Relaxed structures from a DFT study of the etch step (*NH)2(*O)SiF + HF(g) + HF(g) → (*NH)(*O)SiF2 + *NH2 + HF(g) (HF breaking the Si-N back bond, with a second HF as the proton's relay) on amorphous Si2N2O with 1.7 NH2, 3.4 OH and 3.4 NH per nm²

They can include metastable forms, forms that only their symmetry keeps from distorting, and reference structures, such as a clean host or a free molecule. Many lattices were held, and may come from another functional. Learned potentials proposed many of the starting structures, and made any amorphous part.

A slab (3 F, 25 H, 38 N, 17 O and 35 Si atoms), relaxed in r2SCAN+rVV10 with the first 43 atoms held:
118
Lattice="10.922 0 0 0.0679 10.7905 0 0 0 25" pbc="T T F"
H 0.708 9.594 6
H 10.115 7.177 6.79
N 0.896 10.101 6.853
H 7.609 5.787 6.981
H 4.85 7.588 7.139
H 3.106 3.447 7.18
H 0.412 4.178 7.151
H 6.426 8.573 7.28
H 3.903 5.499 7.486
H 7.761 3.693 7.649
O 9.733 1.228 7.785
H 4.053 0.94 7.923
N 7.094 8.241 7.956
Si 10.594 10.637 7.956
N 2.712 3.195 8.079
Si 4.576 6.609 8.206
Si 7.427 6.565 8.23
Si 10.137 7.73 8.165
N 9.49 9.339 8.226
N 7.232 0.273 8.261
Si 1.631 9.395 8.302
H 3.095 9.39 8.338
N 7.762 3.069 8.437
Si 1.142 3.917 8.402
H 6.286 0.528 8.525
Si 8.35 1.501 8.583
N 0.922 7.84 8.628
Si 3.59 1.934 8.909
Si 7.85 9.495 8.861
N 6.018 6.035 9.082
N 8.939 6.819 9.06
N 0.775 10.541 9.269
N 3.588 7.161 9.469
O 0.424 2.97 9.571
N 1.164 5.246 9.554
Si 1.85 6.815 9.665
O 4.874 2.335 9.835
O 2.588 1.441 10.069
Si 8.107 3.356 10.133
N 8.503 1.684 10.305
N 9.365 4.446 10.44
Si 9.002 6.091 10.548
Si 0.161 4.258 10.594
Si 1.46 0.438 10.599
N 7.635 9.661 10.603
Si 6.164 5.468 10.731
N 6.682 3.832 10.959
Si 3.836 7.172 11.183
Si 7.742 0.549 11.253
Si 5.531 2.595 11.312
O 10.336 6.573 11.333
N 2.102 7.247 11.348
O 2.456 10.036 11.26
N 7.524 6.318 11.387
O 4.8 5.895 11.5
N 0.404 1.036 11.845
N 6.253 1.131 11.98
N 0.138 9.095 12.036
O 4.403 8.371 12.118
Si 1.812 8.781 12.052
O 4.532 3.43 12.279
N 0.44 3.995 12.332
Si 7.954 9.21 12.304
N 8.788 10.727 12.515
Si 10.429 7.65 12.569
Si 10.454 10.601 12.643
Si 0.851 2.363 12.847
Si 8.01 6.423 13.028
N 8.829 7.925 12.972
N 2.463 2.156 13.267
N 6.639 9.324 13.402
Si 5.94 0.179 13.463
Si 3.624 3.364 13.614
Si 10.751 5.093 13.619
Si 4.014 8.955 13.645
N 9.006 5.156 13.716
N 0.363 6.746 13.741
N 2.331 8.678 13.694
N 4.337 10.645 13.749
O 2.935 4.694 14.218
O 10.733 10.45 14.242
O 0.047 2.113 14.289
N 6.913 6.452 14.313
Si 3.274 1.095 14.382
O 6.651 0.983 14.71
Si 6.461 8.104 14.708
N 4.412 2.366 14.768
O 6.778 3.704 14.754
Si 1.439 7.678 14.765
N 4.789 8.165 14.936
Si 7.726 5.01 14.953
H 0.419 3.449 15.141
Si 0.369 0.77 15.223
N 0.513 4.483 15.188
Si 6.021 2.365 15.327
H 4.278 7.372 15.319
N 2.055 0.626 15.494
Si 2.243 4.978 15.771
N 2.413 6.671 15.758
H 10.761 4.748 15.916
O 0.648 8.607 15.863
H 8.202 8.868 15.866
O 7.3 8.575 16.032
H 2.355 10.727 16.202
N 8.343 4.98 16.522
H 9.582 0.896 16.645
F 3.325 4.1 16.565
H 0.252 8.089 16.583
O 10.544 0.905 16.65
H 2.408 7.054 16.697
N 6.287 2.315 17.016
H 8.737 5.787 16.988
H 7.973 4.293 17.167
H 6.304 1.393 17.433
F 1.404 5.028 17.362
H 5.696 2.915 17.579
H 0.402 6.014 17.607
F 10.624 6.701 17.631

A slab (3 F, 25 H, 38 N, 17 O and 35 Si atoms), relaxed in r2SCAN+rVV10 with the first 43 atoms held:
118
Lattice="10.922 0 0 0.0679 10.7905 0 0 0 25" pbc="T T F"
H 0.708 9.594 6
H 10.115 7.177 6.79
N 0.896 10.101 6.853
H 7.609 5.787 6.981
H 4.85 7.588 7.139
H 3.106 3.447 7.18
H 0.412 4.178 7.151
H 6.426 8.573 7.28
H 3.903 5.499 7.486
H 7.761 3.693 7.649
O 9.733 1.228 7.785
H 4.053 0.94 7.923
N 7.094 8.241 7.956
Si 10.594 10.637 7.956
N 2.712 3.195 8.079
Si 4.576 6.609 8.206
Si 7.427 6.565 8.23
Si 10.137 7.73 8.165
N 9.49 9.339 8.226
N 7.232 0.273 8.261
Si 1.631 9.395 8.302
H 3.095 9.39 8.338
N 7.762 3.069 8.437
Si 1.142 3.917 8.402
H 6.286 0.528 8.525
Si 8.35 1.501 8.583
N 0.922 7.84 8.628
Si 3.59 1.934 8.909
Si 7.85 9.495 8.861
N 6.018 6.035 9.082
N 8.939 6.819 9.06
N 0.775 10.541 9.269
N 3.588 7.161 9.469
O 0.424 2.97 9.571
N 1.164 5.246 9.554
Si 1.85 6.815 9.665
O 4.874 2.335 9.835
O 2.588 1.441 10.069
Si 8.107 3.356 10.133
N 8.503 1.684 10.305
N 9.365 4.446 10.44
Si 9.002 6.091 10.548
Si 0.161 4.258 10.594
Si 1.465 0.429 10.612
N 7.658 9.667 10.61
Si 6.159 5.464 10.719
N 6.689 3.831 10.951
Si 3.833 7.164 11.189
Si 7.776 0.542 11.263
Si 5.572 2.568 11.284
O 10.333 6.607 11.3
O 2.447 10.01 11.272
N 7.507 6.331 11.357
N 2.101 7.236 11.351
O 4.79 5.876 11.492
N 0.455 1.023 11.906
N 6.276 1.119 11.973
Si 1.803 8.755 12.076
N 0.138 9.088 12.11
O 4.397 8.348 12.156
O 4.58 3.366 12.265
N 0.402 4.009 12.338
Si 7.962 9.216 12.312
N 8.81 10.728 12.539
Si 10.411 7.622 12.58
Si 10.476 10.602 12.706
Si 0.844 2.414 12.876
Si 7.957 6.431 13.001
N 8.809 7.916 12.968
Si 5.907 0.18 13.438
N 2.457 2.272 13.354
N 6.621 9.339 13.389
Si 3.727 3.362 13.608
Si 10.654 5.039 13.703
N 8.904 5.157 13.676
N 0.334 6.695 13.73
N 2.322 8.615 13.725
Si 3.984 8.982 13.658
N 4.286 10.693 13.705
O 3.367 4.854 14.145
O 10.92 2.132 14.266
N 6.825 6.477 14.264
O 10.718 10.454 14.34
Si 3.256 1.14 14.414
O 6.599 0.947 14.723
Si 6.457 8.123 14.69
N 4.418 2.396 14.85
O 6.817 3.68 14.773
Si 1.395 7.589 14.77
Si 7.651 5.07 14.945
N 4.802 8.305 14.985
Si 0.352 0.87 15.241
N 0.297 4.525 15.233
Si 6.059 2.359 15.359
N 2.035 0.642 15.502
H 10.822 9.022 15.535
H 10.922 3.634 15.594
H 4.29 7.684 15.597
Si 3.242 5.246 15.703
H 0.13 5.237 15.935
N 2.376 6.67 15.855
O 0.549 8.409 15.91
O 7.434 8.462 15.965
H 2.303 10.667 16.14
H 7.485 9.395 16.192
F 4.702 5.435 16.31
N 8.061 5.298 16.567
O 10.551 1.005 16.682
H 9.594 1.107 16.696
F 2.697 4.094 16.672
H 2.16 6.947 16.808
H 8.326 6.229 16.86
N 6.421 2.313 17.022
H 8.536 4.587 17.104
H 6.362 3.194 17.52
H 6.041 1.571 17.593
H 1.254 4.037 17.657
F 0.488 4.227 18.155

A slab (3 F, 25 H, 38 N, 17 O and 35 Si atoms), relaxed in r2SCAN+rVV10 with the first 43 atoms held:
118
Lattice="10.922 0 0 0.0679 10.7905 0 0 0 25" pbc="T T F"
H 0.708 9.594 6
H 10.115 7.177 6.79
N 0.896 10.101 6.853
H 7.609 5.787 6.981
H 4.85 7.588 7.139
H 3.106 3.447 7.18
H 0.412 4.178 7.151
H 6.426 8.573 7.28
H 3.903 5.499 7.486
H 7.761 3.693 7.649
O 9.733 1.228 7.785
H 4.053 0.94 7.923
N 7.094 8.241 7.956
Si 10.594 10.637 7.956
N 2.712 3.195 8.079
Si 4.576 6.609 8.206
Si 7.427 6.565 8.23
Si 10.137 7.73 8.165
N 9.49 9.339 8.226
N 7.232 0.273 8.261
Si 1.631 9.395 8.302
H 3.095 9.39 8.338
N 7.762 3.069 8.437
Si 1.142 3.917 8.402
H 6.286 0.528 8.525
Si 8.35 1.501 8.583
N 0.922 7.84 8.628
Si 3.59 1.934 8.909
Si 7.85 9.495 8.861
N 6.018 6.035 9.082
N 8.939 6.819 9.06
N 0.775 10.541 9.269
N 3.588 7.161 9.469
O 0.424 2.97 9.571
N 1.164 5.246 9.554
Si 1.85 6.815 9.665
O 4.874 2.335 9.835
O 2.588 1.441 10.069
Si 8.107 3.356 10.133
N 8.503 1.684 10.305
N 9.365 4.446 10.44
Si 9.002 6.091 10.548
Si 0.161 4.258 10.594
Si 1.459 0.441 10.604
N 7.656 9.657 10.614
Si 6.168 5.468 10.734
N 6.687 3.829 10.955
Si 3.839 7.176 11.184
Si 7.762 0.539 11.259
Si 5.56 2.571 11.295
O 10.344 6.619 11.269
N 2.106 7.257 11.346
O 2.457 10.039 11.264
N 7.528 6.313 11.401
O 4.8 5.894 11.502
N 0.434 1.039 11.882
N 6.263 1.111 11.971
O 4.396 8.377 12.13
Si 1.82 8.784 12.059
N 0.15 9.11 12.102
O 4.571 3.383 12.278
N 0.428 4.019 12.314
Si 7.958 9.205 12.327
Si 10.433 7.632 12.541
N 8.801 10.726 12.537
Si 10.465 10.621 12.677
Si 0.84 2.42 12.857
Si 8.014 6.416 13.049
N 8.842 7.917 12.98
N 2.45 2.226 13.324
N 6.632 9.323 13.421
Si 5.929 0.175 13.461
Si 3.689 3.362 13.609
Si 10.737 5.046 13.703
N 0.379 6.709 13.676
N 2.331 8.668 13.71
Si 4.014 8.969 13.658
N 8.99 5.144 13.75
N 4.311 10.676 13.755
O 10.877 2.164 14.235
O 3.19 4.806 14.156
N 6.916 6.466 14.334
O 10.727 10.504 14.324
Si 3.256 1.13 14.417
O 6.632 0.993 14.697
Si 1.416 7.626 14.71
N 4.394 2.395 14.839
O 6.738 3.715 14.754
Si 6.463 8.106 14.752
N 4.785 8.198 14.949
Si 7.703 5.011 14.98
N 0.609 4.542 15.141
Si 0.337 0.941 15.238
H 10.968 9.298 15.192
Si 6.028 2.366 15.344
H 4.258 7.484 15.446
N 2.011 0.707 15.521
Si 2.216 5.013 15.465
H 0.234 3.763 15.66
O 0.44 8.539 15.722
N 2.315 6.677 15.802
O 7.264 8.593 16.077
H 2.225 0.113 16.315
H 10.446 7.976 16.422
H 8.053 8.126 16.383
N 8.176 4.998 16.586
H 9.552 0.984 16.672
O 10.514 1.028 16.667
F 2.738 4.186 16.708
H 2.063 6.872 16.773
N 6.359 2.272 17.017
H 8.827 5.658 16.982
F 9.719 7.498 17.044
H 7.985 4.192 17.164
H 6.337 1.345 17.422
H 5.878 2.916 17.632
H 10.871 6.887 17.99
F 0.77 6.567 18.336

A slab (3 F, 25 H, 38 N, 17 O and 35 Si atoms), relaxed in r2SCAN+rVV10 with the first 43 atoms held:
118
Lattice="10.922 0 0 0.0679 10.7905 0 0 0 25" pbc="T T F"
H 0.708 9.594 6
H 10.115 7.177 6.79
N 0.896 10.101 6.853
H 7.609 5.787 6.981
H 4.85 7.588 7.139
H 3.106 3.447 7.18
H 0.412 4.178 7.151
H 6.426 8.573 7.28
H 3.903 5.499 7.486
H 7.761 3.693 7.649
O 9.733 1.228 7.785
H 4.053 0.94 7.923
N 7.094 8.241 7.956
Si 10.594 10.637 7.956
N 2.712 3.195 8.079
Si 4.576 6.609 8.206
Si 7.427 6.565 8.23
Si 10.137 7.73 8.165
N 9.49 9.339 8.226
N 7.232 0.273 8.261
Si 1.631 9.395 8.302
H 3.095 9.39 8.338
N 7.762 3.069 8.437
Si 1.142 3.917 8.402
H 6.286 0.528 8.525
Si 8.35 1.501 8.583
N 0.922 7.84 8.628
Si 3.59 1.934 8.909
Si 7.85 9.495 8.861
N 6.018 6.035 9.082
N 8.939 6.819 9.06
N 0.775 10.541 9.269
N 3.588 7.161 9.469
O 0.424 2.97 9.571
N 1.164 5.246 9.554
Si 1.85 6.815 9.665
O 4.874 2.335 9.835
O 2.588 1.441 10.069
Si 8.107 3.356 10.133
N 8.503 1.684 10.305
N 9.365 4.446 10.44
Si 9.002 6.091 10.548
Si 0.161 4.258 10.594
Si 1.459 0.441 10.603
N 7.655 9.658 10.612
Si 6.169 5.471 10.735
N 6.689 3.831 10.953
Si 3.837 7.178 11.183
Si 7.763 0.538 11.256
Si 5.567 2.569 11.288
O 10.343 6.609 11.282
N 2.103 7.253 11.347
O 2.454 10.037 11.262
N 7.529 6.312 11.405
O 4.802 5.899 11.504
N 0.432 1.04 11.882
N 6.264 1.111 11.965
O 4.386 8.387 12.12
Si 1.814 8.782 12.055
N 0.143 9.108 12.082
O 4.572 3.382 12.261
N 0.424 4.017 12.324
Si 7.952 9.208 12.327
Si 10.426 7.638 12.543
N 8.8 10.727 12.536
Si 10.464 10.615 12.672
Si 0.843 2.413 12.856
N 8.837 7.922 12.977
Si 8.009 6.424 13.056
N 2.452 2.231 13.329
N 6.624 9.328 13.413
Si 5.929 0.18 13.457
Si 3.702 3.357 13.595
Si 3.999 8.977 13.647
Si 10.73 5.068 13.697
N 0.37 6.725 13.692
N 2.318 8.676 13.704
N 4.311 10.681 13.749
N 8.987 5.156 13.763
O 3.203 4.812 14.115
O 10.904 2.158 14.258
N 6.918 6.489 14.347
O 10.738 10.491 14.311
Si 3.264 1.134 14.421
O 6.634 1.006 14.684
Si 1.402 7.654 14.731
N 4.405 2.402 14.831
O 6.752 3.733 14.778
Si 6.441 8.127 14.759
N 4.761 8.192 14.928
Si 7.698 5.045 15.011
Si 0.348 0.903 15.242
N 0.607 4.551 15.162
Si 6.041 2.375 15.347
H 10.96 9.256 15.284
H 0.415 3.58 15.385
Si 2.255 5.018 15.431
H 4.238 7.472 15.418
N 2.025 0.699 15.524
N 2.32 6.67 15.788
O 0.472 8.524 15.79
O 7.164 8.655 16.099
H 2.246 0.1 16.313
H 8.02 8.311 16.408
N 8.15 5.072 16.621
H 10.27 7.99 16.627
H 9.567 0.924 16.689
O 10.528 0.981 16.67
F 2.78 4.171 16.657
H 0.09 5.166 16.685
H 2.097 6.867 16.761
N 6.373 2.261 17.015
H 8.754 5.772 17.033
F 9.441 7.754 17.09
H 8.08 4.23 17.174
H 6.313 1.34 17.429
H 5.961 2.942 17.639
F 0.104 5.505 17.583

A slab (3 F, 25 H, 38 N, 17 O and 35 Si atoms), relaxed in r2SCAN+rVV10 with the first 43 atoms held:
118
Lattice="10.922 0 0 0.0679 10.7905 0 0 0 25" pbc="T T F"
H 0.708 9.594 6
H 10.115 7.177 6.79
N 0.896 10.101 6.853
H 7.609 5.787 6.981
H 4.85 7.588 7.139
H 3.106 3.447 7.18
H 0.412 4.178 7.151
H 6.426 8.573 7.28
H 3.903 5.499 7.486
H 7.761 3.693 7.649
O 9.733 1.228 7.785
H 4.053 0.94 7.923
N 7.094 8.241 7.956
Si 10.594 10.637 7.956
N 2.712 3.195 8.079
Si 4.576 6.609 8.206
Si 7.427 6.565 8.23
Si 10.137 7.73 8.165
N 9.49 9.339 8.226
N 7.232 0.273 8.261
Si 1.631 9.395 8.302
H 3.095 9.39 8.338
N 7.762 3.069 8.437
Si 1.142 3.917 8.402
H 6.286 0.528 8.525
Si 8.35 1.501 8.583
N 0.922 7.84 8.628
Si 3.59 1.934 8.909
Si 7.85 9.495 8.861
N 6.018 6.035 9.082
N 8.939 6.819 9.06
N 0.775 10.541 9.269
N 3.588 7.161 9.469
O 0.424 2.97 9.571
N 1.164 5.246 9.554
Si 1.85 6.815 9.665
O 4.874 2.335 9.835
O 2.588 1.441 10.069
Si 8.107 3.356 10.133
N 8.503 1.684 10.305
N 9.365 4.446 10.44
Si 9.002 6.091 10.548
Si 0.161 4.258 10.594
Si 1.458 0.44 10.607
N 7.654 9.662 10.612
Si 6.166 5.468 10.731
N 6.687 3.829 10.954
Si 3.834 7.175 11.186
Si 7.765 0.542 11.262
Si 5.56 2.574 11.293
O 10.343 6.614 11.276
N 2.103 7.256 11.347
O 2.453 10.035 11.266
N 7.526 6.31 11.394
O 4.8 5.895 11.5
N 0.436 1.039 11.888
N 6.267 1.119 11.981
O 4.385 8.371 12.142
Si 1.812 8.782 12.064
N 0.141 9.109 12.095
O 4.572 3.387 12.273
N 0.424 4.019 12.317
Si 7.96 9.206 12.318
Si 10.427 7.633 12.546
N 8.8 10.726 12.54
Si 10.466 10.619 12.684
Si 0.841 2.421 12.863
Si 8.011 6.408 13.039
N 8.832 7.912 12.971
N 2.453 2.233 13.332
N 6.625 9.325 13.401
Si 5.919 0.174 13.455
Si 3.697 3.364 13.609
Si 10.737 5.055 13.707
N 0.375 6.719 13.684
N 2.312 8.676 13.719
Si 3.992 8.971 13.663
N 4.304 10.674 13.75
N 8.987 5.15 13.757
O 10.888 2.158 14.247
O 3.207 4.809 14.15
N 6.884 6.454 14.301
O 10.722 10.493 14.328
Si 3.26 1.133 14.416
O 6.615 0.952 14.731
Si 1.393 7.643 14.738
Si 6.452 8.093 14.701
N 4.416 2.39 14.827
O 6.808 3.688 14.795
Si 7.697 5.043 14.996
N 4.782 8.208 14.955
N 0.619 4.548 15.139
Si 0.345 0.92 15.237
H 10.874 9.223 15.299
Si 6.045 2.358 15.359
H 4.26 7.473 15.427
N 2.022 0.694 15.519
Si 2.228 5.024 15.456
H 0.286 3.724 15.614
N 2.328 6.684 15.791
O 0.428 8.506 15.786
O 7.404 8.468 15.979
H 2.232 0.061 16.284
H 7.356 9.382 16.276
N 8.105 5.182 16.618
O 10.533 1.019 16.674
H 9.571 1.052 16.686
F 2.749 4.187 16.693
H 2.169 6.889 16.782
H 10.555 7.863 16.786
N 6.373 2.287 17.033
H 8.626 5.981 16.96
H 8.26 4.356 17.177
H 6.056 1.472 17.541
F 10.118 7.377 17.546
H 6.149 3.113 17.576
H 0.517 6.999 18.306
F 1.423 6.83 18.546

A slab (3 F, 25 H, 38 N, 17 O and 35 Si atoms), relaxed in r2SCAN+rVV10 with the first 43 atoms held:
118
Lattice="10.922 0 0 0.0679 10.7905 0 0 0 25" pbc="T T F"
H 0.708 9.594 6
H 10.115 7.177 6.79
N 0.896 10.101 6.853
H 7.609 5.787 6.981
H 4.85 7.588 7.139
H 3.106 3.447 7.18
H 0.412 4.178 7.151
H 6.426 8.573 7.28
H 3.903 5.499 7.486
H 7.761 3.693 7.649
O 9.733 1.228 7.785
H 4.053 0.94 7.923
N 7.094 8.241 7.956
Si 10.594 10.637 7.956
N 2.712 3.195 8.079
Si 4.576 6.609 8.206
Si 7.427 6.565 8.23
Si 10.137 7.73 8.165
N 9.49 9.339 8.226
N 7.232 0.273 8.261
Si 1.631 9.395 8.302
H 3.095 9.39 8.338
N 7.762 3.069 8.437
Si 1.142 3.917 8.402
H 6.286 0.528 8.525
Si 8.35 1.501 8.583
N 0.922 7.84 8.628
Si 3.59 1.934 8.909
Si 7.85 9.495 8.861
N 6.018 6.035 9.082
N 8.939 6.819 9.06
N 0.775 10.541 9.269
N 3.588 7.161 9.469
O 0.424 2.97 9.571
N 1.164 5.246 9.554
Si 1.85 6.815 9.665
O 4.874 2.335 9.835
O 2.588 1.441 10.069
Si 8.107 3.356 10.133
N 8.503 1.684 10.305
N 9.365 4.446 10.44
Si 9.002 6.091 10.548
Si 0.161 4.258 10.594
Si 1.455 0.444 10.604
N 7.634 9.655 10.603
Si 6.163 5.466 10.73
N 6.689 3.83 10.954
Si 7.75 0.537 11.244
Si 3.834 7.173 11.185
Si 5.568 2.567 11.285
O 10.331 6.574 11.339
N 2.099 7.245 11.349
O 2.446 10.04 11.268
N 7.523 6.311 11.39
O 4.796 5.889 11.499
N 0.408 1.051 11.86
N 6.257 1.112 11.961
N 0.13 9.102 12.033
O 4.393 8.375 12.121
Si 1.802 8.779 12.055
O 4.567 3.381 12.251
Si 7.936 9.215 12.319
N 0.418 4.015 12.352
N 8.783 10.728 12.516
Si 10.408 7.663 12.567
Si 10.448 10.609 12.644
Si 0.829 2.383 12.876
Si 7.986 6.434 13.04
N 8.812 7.928 12.969
N 2.447 2.196 13.308
N 6.615 9.329 13.409
Si 5.922 0.177 13.451
Si 3.687 3.32 13.572
Si 10.69 5.115 13.641
Si 3.999 8.974 13.644
N 2.32 8.674 13.697
N 4.31 10.676 13.735
N 8.962 5.164 13.757
N 0.331 6.769 13.756
O 3.133 4.769 14.07
O 10.727 10.468 14.237
O 0.043 2.139 14.323
N 6.872 6.481 14.307
Si 3.25 1.106 14.418
O 6.621 0.994 14.686
O 6.731 3.707 14.707
N 4.384 2.394 14.825
Si 1.387 7.732 14.786
Si 6.446 8.13 14.754
N 4.766 8.217 14.946
Si 7.633 5.039 14.977
Si 0.344 0.775 15.24
H 0.41 3.522 15.249
N 0.559 4.543 15.182
Si 6.024 2.368 15.329
Si 2.291 5.031 15.421
H 4.25 7.49 15.43
N 2.033 0.631 15.515
N 2.34 6.66 15.765
O 0.679 8.67 15.894
H 0.094 4.992 16.02
O 7.232 8.593 16.081
H 2.317 10.705 16.203
H 8.094 8.211 16.346
H 10.761 8.356 16.312
F 2.751 4.15 16.642
N 8.005 5.068 16.603
H 9.585 0.59 16.677
O 10.504 0.875 16.657
H 2.155 6.871 16.742
F 9.52 7.578 16.93
N 6.352 2.289 16.998
H 8.454 5.85 17.056
H 7.974 4.221 17.153
H 10.262 6.645 17.244
H 6.348 1.368 17.416
F 10.905 5.82 17.418
H 5.9 2.948 17.617

A slab (2 F, 24 H, 38 N, 17 O and 35 Si atoms), relaxed in r2SCAN+rVV10 with the first 43 atoms held:
116
Lattice="10.922 0 0 0.0679 10.7905 0 0 0 25" pbc="T T F"
H 0.708 9.594 6
H 10.115 7.177 6.79
N 0.896 10.101 6.853
H 7.609 5.787 6.981
H 4.85 7.588 7.139
H 3.106 3.447 7.18
H 0.412 4.178 7.151
H 6.426 8.573 7.28
H 3.903 5.499 7.486
H 7.761 3.693 7.649
O 9.733 1.228 7.785
H 4.053 0.94 7.923
N 7.094 8.241 7.956
Si 10.594 10.637 7.956
N 2.712 3.195 8.079
Si 4.576 6.609 8.206
Si 7.427 6.565 8.23
Si 10.137 7.73 8.165
N 9.49 9.339 8.226
N 7.232 0.273 8.261
Si 1.631 9.395 8.302
H 3.095 9.39 8.338
N 7.762 3.069 8.437
Si 1.142 3.917 8.402
H 6.286 0.528 8.525
Si 8.35 1.501 8.583
N 0.922 7.84 8.628
Si 3.59 1.934 8.909
Si 7.85 9.495 8.861
N 6.018 6.035 9.082
N 8.939 6.819 9.06
N 0.775 10.541 9.269
N 3.588 7.161 9.469
O 0.424 2.97 9.571
N 1.164 5.246 9.554
Si 1.85 6.815 9.665
O 4.874 2.335 9.835
O 2.588 1.441 10.069
Si 8.107 3.356 10.133
N 8.503 1.684 10.305
N 9.365 4.446 10.44
Si 9.002 6.091 10.548
Si 0.161 4.258 10.594
Si 1.465 0.429 10.612
N 7.656 9.668 10.61
Si 6.159 5.463 10.72
N 6.689 3.831 10.952
Si 3.834 7.164 11.189
Si 7.775 0.544 11.263
Si 5.571 2.57 11.285
O 10.333 6.606 11.3
O 2.447 10.01 11.271
N 7.507 6.331 11.358
N 2.102 7.237 11.351
O 4.791 5.875 11.491
N 0.454 1.023 11.906
N 6.276 1.122 11.976
Si 1.804 8.756 12.075
N 0.138 9.087 12.109
O 4.399 8.348 12.155
O 4.577 3.367 12.264
N 0.398 4.008 12.338
Si 7.962 9.216 12.31
N 8.81 10.728 12.538
Si 10.413 7.62 12.58
Si 10.475 10.601 12.703
Si 0.842 2.415 12.875
Si 7.96 6.433 13.001
N 8.81 7.918 12.967
Si 5.906 0.179 13.439
N 2.455 2.271 13.351
N 6.622 9.339 13.388
Si 3.722 3.366 13.607
Si 10.656 5.037 13.709
N 8.905 5.158 13.681
N 0.334 6.694 13.732
N 2.323 8.616 13.723
Si 3.985 8.98 13.657
N 4.285 10.691 13.704
O 3.367 4.855 14.147
O 10.919 2.133 14.267
N 6.825 6.477 14.259
O 10.714 10.454 14.339
Si 3.254 1.139 14.409
O 6.598 0.942 14.73
Si 6.458 8.122 14.688
N 4.415 2.393 14.842
O 6.81 3.675 14.761
Si 1.401 7.586 14.769
Si 7.642 5.065 14.937
N 4.803 8.305 14.986
Si 0.353 0.868 15.238
N 0.319 4.525 15.227
Si 6.051 2.358 15.353
N 2.033 0.637 15.497
H 10.835 9.028 15.52
H 0.104 3.621 15.607
H 4.294 7.662 15.577
Si 3.238 5.232 15.714
H 0.235 5.242 15.935
N 2.384 6.673 15.851
O 0.55 8.408 15.905
O 7.44 8.469 15.957
H 2.303 10.659 16.129
H 7.495 9.408 16.165
F 4.708 5.44 16.3
N 8.038 5.271 16.564
O 10.537 0.999 16.675
H 9.576 1.053 16.662
F 2.689 4.101 16.674
H 2.194 6.972 16.802
H 8.385 6.169 16.872
N 6.407 2.323 17.022
H 8.379 4.505 17.125
H 6.249 3.194 17.516
H 6.038 1.559 17.572

A slab (2 F, 24 H, 38 N, 17 O and 35 Si atoms), relaxed in r2SCAN+rVV10 with the first 43 atoms held:
116
Lattice="10.922 0 0 0.0679 10.7905 0 0 0 25" pbc="T T F"
H 0.708 9.594 6
H 10.115 7.177 6.79
N 0.896 10.101 6.853
H 7.609 5.787 6.981
H 4.85 7.588 7.139
H 3.106 3.447 7.18
H 0.412 4.178 7.151
H 6.426 8.573 7.28
H 3.903 5.499 7.486
H 7.761 3.693 7.649
O 9.733 1.228 7.785
H 4.053 0.94 7.923
N 7.094 8.241 7.956
Si 10.594 10.637 7.956
N 2.712 3.195 8.079
Si 4.576 6.609 8.206
Si 7.427 6.565 8.23
Si 10.137 7.73 8.165
N 9.49 9.339 8.226
N 7.232 0.273 8.261
Si 1.631 9.395 8.302
H 3.095 9.39 8.338
N 7.762 3.069 8.437
Si 1.142 3.917 8.402
H 6.286 0.528 8.525
Si 8.35 1.501 8.583
N 0.922 7.84 8.628
Si 3.59 1.934 8.909
Si 7.85 9.495 8.861
N 6.018 6.035 9.082
N 8.939 6.819 9.06
N 0.775 10.541 9.269
N 3.588 7.161 9.469
O 0.424 2.97 9.571
N 1.164 5.246 9.554
Si 1.85 6.815 9.665
O 4.874 2.335 9.835
O 2.588 1.441 10.069
Si 8.107 3.356 10.133
N 8.503 1.684 10.305
N 9.365 4.446 10.44
Si 9.002 6.091 10.548
Si 0.161 4.258 10.594
Si 1.465 0.428 10.613
N 7.659 9.663 10.609
Si 6.16 5.465 10.721
N 6.69 3.832 10.953
Si 3.834 7.165 11.19
Si 7.773 0.542 11.261
Si 5.571 2.569 11.285
O 10.329 6.614 11.299
O 2.447 10.011 11.275
N 7.509 6.336 11.357
N 2.102 7.238 11.35
O 4.791 5.876 11.491
N 0.451 1.021 11.905
N 6.271 1.115 11.965
Si 1.808 8.755 12.081
N 0.141 9.087 12.124
O 4.399 8.346 12.161
O 4.578 3.368 12.265
N 0.396 4.007 12.337
Si 7.96 9.212 12.309
N 8.809 10.725 12.536
Si 10.415 7.617 12.586
Si 10.473 10.603 12.704
Si 0.842 2.415 12.871
Si 7.956 6.432 13.002
N 8.812 7.919 12.987
N 2.455 2.263 13.341
Si 5.912 0.18 13.44
N 6.623 9.336 13.387
Si 3.716 3.364 13.604
Si 10.651 5.03 13.712
N 8.898 5.159 13.689
N 0.338 6.682 13.727
N 2.328 8.609 13.728
Si 3.99 8.977 13.668
N 4.292 10.688 13.716
O 3.347 4.849 14.15
N 6.814 6.479 14.248
O 10.915 2.14 14.261
O 10.703 10.469 14.349
Si 3.254 1.138 14.411
O 6.617 0.971 14.696
Si 6.455 8.129 14.696
N 4.405 2.397 14.845
O 6.778 3.689 14.768
Si 1.401 7.575 14.766
Si 7.628 5.066 14.939
N 4.803 8.3 15.003
Si 0.349 0.89 15.244
N 0.316 4.523 15.235
Si 6.041 2.353 15.348
H 10.954 9.135 15.419
N 2.027 0.647 15.498
H 0.047 3.632 15.613
H 4.297 7.633 15.569
Si 3.211 5.214 15.72
H 8.282 8.744 15.807
H 0.158 5.24 15.934
N 2.369 6.662 15.859
O 0.527 8.424 15.864
O 7.363 8.533 16.003
H 2.302 10.702 16.166
F 4.686 5.423 16.305
N 8.099 5.23 16.546
H 9.576 1.042 16.681
O 10.538 1.011 16.682
F 2.676 4.08 16.681
H 2.192 6.975 16.808
N 6.371 2.261 17.022
H 8.219 6.138 16.966
H 7.939 4.492 17.214
H 6.255 1.352 17.45
H 5.941 2.964 17.611
